Relaxed crystal structures

Sr3La2Te10 (I4/mmm), relaxed in rev-vdW-DF2:
{"group": "I4/mmm", "cell": {"a": 4.559, "c": 47.742}, "sites": [["Sr", "2a", 0, 0, 0], ["Sr", "4e", 0, 0, 0.3884], ["La", "4e", 0, 0, 0.1953], ["Te", "8g", 0, 0.5, 0.0521], ["Te", "4e", 0, 0, 0.1273], ["Te", "4e", 0, 0, 0.3185], ["Te", "4d", 0, 0.5, 0.25]]}

KSrLa3Te10 (I4mm), relaxed in rev-vdW-DF2:
{"group": "I4mm", "cell": {"a": 4.51, "c": 48.819}, "sites": [["K", "2a", 0, 0, 0], ["Sr", "2a", 0, 0, 0.8066], ["La", "2a", 0, 0, 0.6093], ["La", "2a", 0, 0, 0.1949], ["La", "2a", 0, 0, 0.3891], ["Te", "4b", 0, 0.5, 0.0571], ["Te", "4b", 0, 0.5, 0.2471], ["Te", "4b", 0, 0.5, 0.4433], ["Te", "2a", 0, 0, 0.1268], ["Te", "2a", 0, 0, 0.677], ["Te", "2a", 0, 0, 0.3221], ["Te", "2a", 0, 0, 0.8748]]}

KSrLaTe7 (Cmcm), relaxed in rev-vdW-DF2:
{"group": "Cmcm", "cell": {"a": 4.553, "b": 67.573, "c": 4.538}, "sites": [["K", "4c", 0, 0.359, 0.25], ["Sr", "4c", 0, 0.0632, 0.25], ["La", "4c", 0, 0.2193, 0.25], ["Te", "4c", 0, 0.2682, 0.25], ["Te", "4c", 0, 0.9736, 0.25], ["Te", "4c", 0, 0.5266, 0.25], ["Te", "4c", 0, 0.8995, 0.25], ["Te", "4c", 0, 0.6005, 0.25], ["Te", "4c", 0, 0.8181, 0.25], ["Te", "4c", 0, 0.6819, 0.25]]}

Ba3La2Te10 (I4/mmm), relaxed in rev-vdW-DF2:
{"group": "I4/mmm", "cell": {"a": 4.617, "c": 49.106}, "sites": [["Ba", "2a", 0, 0, 0], ["Ba", "4e", 0, 0, 0.3878], ["La", "4e", 0, 0, 0.1967], ["Te", "8g", 0, 0.5, 0.0538], ["Te", "4e", 0, 0, 0.1318], ["Te", "4e", 0, 0, 0.3159], ["Te", "4d", 0, 0.5, 0.25]]}

CsBaLaTe7 (Cmcm), relaxed in rev-vdW-DF2:
{"group": "Cmcm", "cell": {"a": 4.566, "b": 71.871, "c": 4.549}, "sites": [["Cs", "4c", 0, 0.3573, 0.25], ["Ba", "4c", 0, 0.0618, 0.25], ["La", "4c", 0, 0.2212, 0.25], ["Te", "4c", 0, 0.2671, 0.25], ["Te", "4c", 0, 0.9752, 0.25], ["Te", "4c", 0, 0.5251, 0.25], ["Te", "4c", 0, 0.9004, 0.25], ["Te", "4c", 0, 0.5996, 0.25], ["Te", "4c", 0, 0.8139, 0.25], ["Te", "4c", 0, 0.686, 0.25]]}

CsSrLa3Te10 (I4mm), no spin, relaxed in rev-vdW-DF2:
{"group": "I4mm", "cell": {"a": 4.514, "c": 50.218}, "sites": [["Cs", "2a", 0, 0, 0], ["Sr", "2a", 0, 0, 0.8048], ["La", "2a", 0, 0, 0.6134], ["La", "2a", 0, 0, 0.1966], ["La", "2a", 0, 0, 0.3851], ["Te", "4b", 0, 0.5, 0.0627], ["Te", "4b", 0, 0.5, 0.2473], ["Te", "4b", 0, 0.5, 0.4377], ["Te", "2a", 0, 0, 0.1303], ["Te", "2a", 0, 0, 0.6792], ["Te", "2a", 0, 0, 0.32], ["Te", "2a", 0, 0, 0.8711]]}
